Relaxed surfaces of SmCoGe2 (Cmcm)

Miller indices refer to the conventional cell with roughly a = 4.2 Å, b = 16.7 Å, c = 4.1 Å. A slab's termination, or an adsorbate's site, needn't be the most stable one. Unless it was free, the lattice is the bulk crystal's, which may come from another functional.

A (131) slab with H added as an adsorbate (6 Co, 12 Ge, 1 H and 6 Sm atoms), relaxed in RPBE with the first 13 atoms held:
25
Lattice="6.0011 0 0 1.4841 9.5138 0 0 0 22.3167" pbc="T T F"
Co 5.27 4.114 6.933
Ge 6.87 8.337 7.018
Ge 0.949 2.549 7.215
Ge 3.541 2.617 7.238
Ge 5.145 6.414 7.24
Sm 2.157 5.414 7.27
Sm 3.774 9.268 7.581
Co 5.235 1.014 7.854
Co 2.257 2.844 9.326
Sm 5.233 4.036 9.649
Ge 3.848 6.946 9.564
Ge 0.645 1.209 9.899
Ge 3.894 1.207 9.918
Sm 6.794 7.901 10.141
Ge 2.173 4.996 10.235
Co 3.754 9.067 10.517
Co 5.314 1.53 11.911
Sm 2.22 2.671 12.249
Ge 0.918 5.526 12.542
Ge 5.126 9.445 12.459
Sm 3.881 6.586 12.609
Ge 2.368 9.312 12.585
Ge 5.139 3.665 12.825
Co 6.602 7.763 13.087
H 5.54 7.285 14.124

A (131) slab with H added as an adsorbate (6 Co, 12 Ge, 1 H and 6 Sm atoms), relaxed in RPBE with the first 13 atoms held:
25
Lattice="6.0011 0 0 1.4841 9.5138 0 0 0 22.3167" pbc="T T F"
Co 5.27 4.114 6.933
Ge 6.87 8.337 7.018
Ge 0.949 2.549 7.215
Ge 3.541 2.617 7.238
Ge 5.145 6.414 7.24
Sm 2.157 5.414 7.27
Sm 3.774 9.268 7.581
Co 5.235 1.014 7.854
Co 2.257 2.844 9.326
Sm 5.233 4.036 9.649
Ge 3.848 6.946 9.564
Ge 0.645 1.209 9.899
Ge 3.894 1.207 9.918
Sm 6.783 7.903 10.173
Ge 2.179 4.986 10.254
Co 3.777 9.082 10.487
Co 5.367 1.437 12.053
Sm 2.226 2.667 12.209
Ge 2.494 9.238 12.532
Sm 3.879 6.527 12.564
Ge 5.074 9.41 12.619
Ge 0.916 5.52 12.662
Ge 5.043 3.698 12.774
Co 6.725 7.823 12.891
H 6.063 2.1 13.303

A (131) slab with H added as an adsorbate (6 Co, 12 Ge, 1 H and 6 Sm atoms), relaxed in RPBE with the first 13 atoms held:
25
Lattice="6.0011 0 0 1.4841 9.5138 0 0 0 22.3167" pbc="T T F"
Co 5.27 4.114 6.933
Ge 6.87 8.337 7.018
Ge 0.949 2.549 7.215
Ge 3.541 2.617 7.238
Ge 5.145 6.414 7.24
Sm 2.157 5.414 7.27
Sm 3.774 9.268 7.581
Co 5.235 1.014 7.854
Co 2.257 2.844 9.326
Sm 5.233 4.036 9.649
Ge 3.848 6.946 9.564
Ge 0.645 1.209 9.899
Ge 3.894 1.207 9.918
Ge 2.134 5.014 10.22
Sm 6.799 7.896 10.162
Co 3.775 9.086 10.5
Co 5.305 1.355 11.95
Sm 2.243 2.68 12.188
Sm 3.904 6.548 12.533
Ge 1.01 5.557 12.618
Ge 2.484 9.325 12.581
Ge 5.065 9.405 12.632
Ge 5.172 3.588 12.823
Co 6.747 7.847 12.888
H 5.317 3.703 14.404

A (131) slab with N added as an adsorbate (6 Co, 12 Ge, 1 N and 6 Sm atoms), relaxed in RPBE with the first 13 atoms held:
25
Lattice="6.0011 0 0 1.4841 9.5138 0 0 0 22.3167" pbc="T T F"
Co 5.27 4.114 6.933
Ge 6.87 8.337 7.018
Ge 0.949 2.549 7.215
Ge 3.541 2.617 7.238
Ge 5.145 6.414 7.24
Sm 2.157 5.414 7.27
Sm 3.774 9.268 7.581
Co 5.235 1.014 7.854
Co 2.257 2.844 9.326
Sm 5.233 4.036 9.649
Ge 3.848 6.946 9.564
Ge 0.645 1.209 9.899
Ge 3.894 1.207 9.918
Sm 6.769 7.9 10.131
Ge 2.151 4.991 10.216
Co 3.772 9.073 10.476
Co 5.281 1.206 11.953
Sm 2.334 2.693 12.341
Ge 6.738 5.575 12.314
Ge 2.506 9.216 12.538
Sm 3.762 6.298 12.698
Ge 5.027 9.283 12.666
Co 6.76 7.804 12.897
Ge 5.342 3.277 13.027
N 3.768 4.146 13.405

A (131) slab with N added as an adsorbate (6 Co, 12 Ge, 1 N and 6 Sm atoms), relaxed in RPBE with the first 13 atoms held:
25
Lattice="6.0011 0 0 1.4841 9.5138 0 0 0 22.3167" pbc="T T F"
Co 5.27 4.114 6.933
Ge 6.87 8.337 7.018
Ge 0.949 2.549 7.215
Ge 3.541 2.617 7.238
Ge 5.145 6.414 7.24
Sm 2.157 5.414 7.27
Sm 3.774 9.268 7.581
Co 5.235 1.014 7.854
Co 2.257 2.844 9.326
Sm 5.233 4.036 9.649
Ge 3.848 6.946 9.564
Ge 0.645 1.209 9.899
Ge 3.894 1.207 9.918
Ge 2.19 4.973 10.221
Sm 6.757 7.887 10.191
Co 3.773 9.071 10.584
Co 5.293 1.544 11.864
Sm 2.222 2.657 12.25
Ge 0.894 5.454 12.443
Ge 2.317 9.336 12.541
Ge 3.633 0.029 12.686
Sm 3.874 6.569 12.716
Ge 5.143 3.639 12.819
Co 6.813 7.644 13.096
N 5.243 8.021 13.813

A (131) slab (6 Co, 12 Ge and 6 Sm atoms), relaxed in RPBE with the first 13 atoms held:
24
Lattice="6.0011 0 0 1.4841 9.5138 0 0 0 22.3167" pbc="T T F"
Co 5.27 4.114 6.933
Ge 6.87 8.337 7.018
Ge 0.949 2.549 7.215
Ge 3.541 2.617 7.238
Ge 5.145 6.414 7.24
Sm 2.157 5.414 7.27
Sm 3.774 9.268 7.581
Co 5.235 1.014 7.854
Co 2.257 2.844 9.326
Sm 5.233 4.036 9.649
Ge 3.848 6.946 9.564
Ge 0.645 1.209 9.899
Ge 3.894 1.207 9.918
Ge 2.168 4.984 10.25
Sm 6.789 7.897 10.166
Co 3.767 9.085 10.487
Co 5.299 1.406 11.965
Sm 2.243 2.669 12.234
Sm 3.864 6.518 12.547
Ge 0.879 5.526 12.583
Ge 2.477 9.314 12.563
Ge 5.066 9.385 12.603
Ge 5.153 3.6 12.794
Co 6.747 7.825 12.884
